Relaxed surfaces of Hf6MnBi2 (P-62m)

Miller indices refer to the conventional cell with roughly a = 7.8 Å, c = 3.7 Å. A slab's termination, or an adsorbate's site, needn't be the most stable one. Unless it was free, the lattice is the bulk crystal's, which may come from another functional.

A (10-10) slab (4 Bi, 12 Hf and 2 Mn atoms), relaxed in r2SCAN:
18
Lattice="3.7426 0 0 0 7.7635 0 0 0 26.9441" pbc="T T F"
Bi 0 7.718 7.723
Hf 1.871 2.348 7.794
Hf 0 4.797 8.501
Mn 1.871 3.918 10.044
Hf 0 2.024 10.136
Hf 1.871 6.936 10.102
Hf 0 4.813 11.669
Bi 0 0.002 12.374
Hf 1.871 2.381 12.721
Hf 1.871 6.262 14.224
Bi 0 3.883 14.57
Hf 0 0.931 15.276
Hf 1.871 3.055 16.843
Hf 0 5.905 16.809
Mn 1.871 0.036 16.901
Hf 0 0.915 18.443
Bi 0 3.836 19.222
Hf 1.871 6.23 19.151

A (11-20) slab (8 Bi, 24 Hf and 4 Mn atoms, net moment 1.8 μB), relaxed in r2SCAN with the first 20 atoms held:
36
Lattice="3.7426 0 0 0 13.4875 0 0 0 31.4795" pbc="T T F"
Hf 1.871 4.144 11.725
Hf 1.871 9.344 11.725
Hf 1.871 0 12.334
Bi 0 2.249 13.222
Mn 1.871 6.744 13.232
Bi 0 11.239 13.222
Hf 0 5.143 14.139
Hf 0 8.345 14.139
Hf 0 0 15.263
Hf 1.871 2.6 15.607
Hf 1.871 10.887 15.607
Hf 1.871 6.744 16.216
Mn 1.871 0 17.114
Bi 0 4.495 17.104
Bi 0 8.992 17.104
Hf 0 1.601 18.021
Hf 0 11.886 18.021
Hf 0 6.744 19.145
Hf 1.871 4.144 19.489
Hf 1.871 9.344 19.489
Hf 0 0 7.431
Hf 1.871 2.388 8.068
Hf 1.871 11.099 8.068
Mn 1.871 0 9.289
Bi 0 4.54 9.253
Bi 0 8.948 9.253
Hf 0 1.573 10.297
Hf 0 11.915 10.297
Hf 0 6.744 11.367
Hf 1.871 0 19.957
Mn 1.871 6.744 21.01
Bi 0 2.183 21.085
Bi 0 11.304 21.085
Hf 0 5.108 21.85
Hf 0 8.379 21.85
Hf 1.871 6.744 23.586

A (21-30) slab (12 Bi, 36 Hf and 6 Mn atoms, net moment 0.2 μB), relaxed in r2SCAN with the first 27 atoms held:
54
Lattice="3.7426 0 0 0 20.5669 0 0 0 30.8982" pbc="T T F"
Bi 0 17.619 12.1
Hf 1.871 10.378 12.234
Hf 0 4.471 12.591
Bi 0 1.455 12.95
Hf 0 12.856 13.063
Hf 0 7.603 13.191
Hf 1.871 15.474 13.216
Hf 1.871 19.65 13.399
Mn 1.871 5.868 13.805
Bi 0 10.266 14.646
Hf 1.871 3.025 14.779
Hf 0 17.685 15.137
Bi 0 14.669 15.496
Hf 0 5.503 15.608
Hf 0 0.25 15.736
Hf 1.871 8.121 15.761
Hf 1.871 12.297 15.945
Mn 1.871 19.082 16.35
Bi 0 2.913 17.192
Hf 1.871 16.239 17.325
Hf 0 10.332 17.682
Bi 0 7.316 18.041
Hf 0 18.717 18.154
Hf 1.871 0.768 18.307
Hf 0 13.464 18.282
Hf 1.871 4.944 18.49
Mn 1.871 11.729 18.896
Bi 0 16.165 7.721
Hf 0 19.205 7.666
Hf 0 1.684 8.271
Hf 1.871 13.903 8.56
Mn 1.871 0.004 8.737
Bi 0 4.479 9.455
Hf 1.871 17.687 9.683
Hf 0 11.826 10.006
Bi 0 8.772 10.29
Hf 0 20.207 10.534
Hf 1.871 2.289 10.696
Hf 0 14.957 10.67
Hf 1.871 6.407 10.986
Mn 1.871 13.136 11.218
Hf 1.871 8.836 19.89
Bi 0 16.104 19.871
Hf 0 3.073 20.198
Hf 1.871 18.349 20.375
Hf 1.871 13.857 20.629
Bi 0 0.061 20.744
Hf 0 11.359 20.668
Hf 0 6.149 20.815
Mn 1.871 4.404 21.507
Hf 1.871 1.936 22.342
Bi 0 8.886 22.395
Hf 1.871 6.602 23.151
Hf 0 4.174 23.367
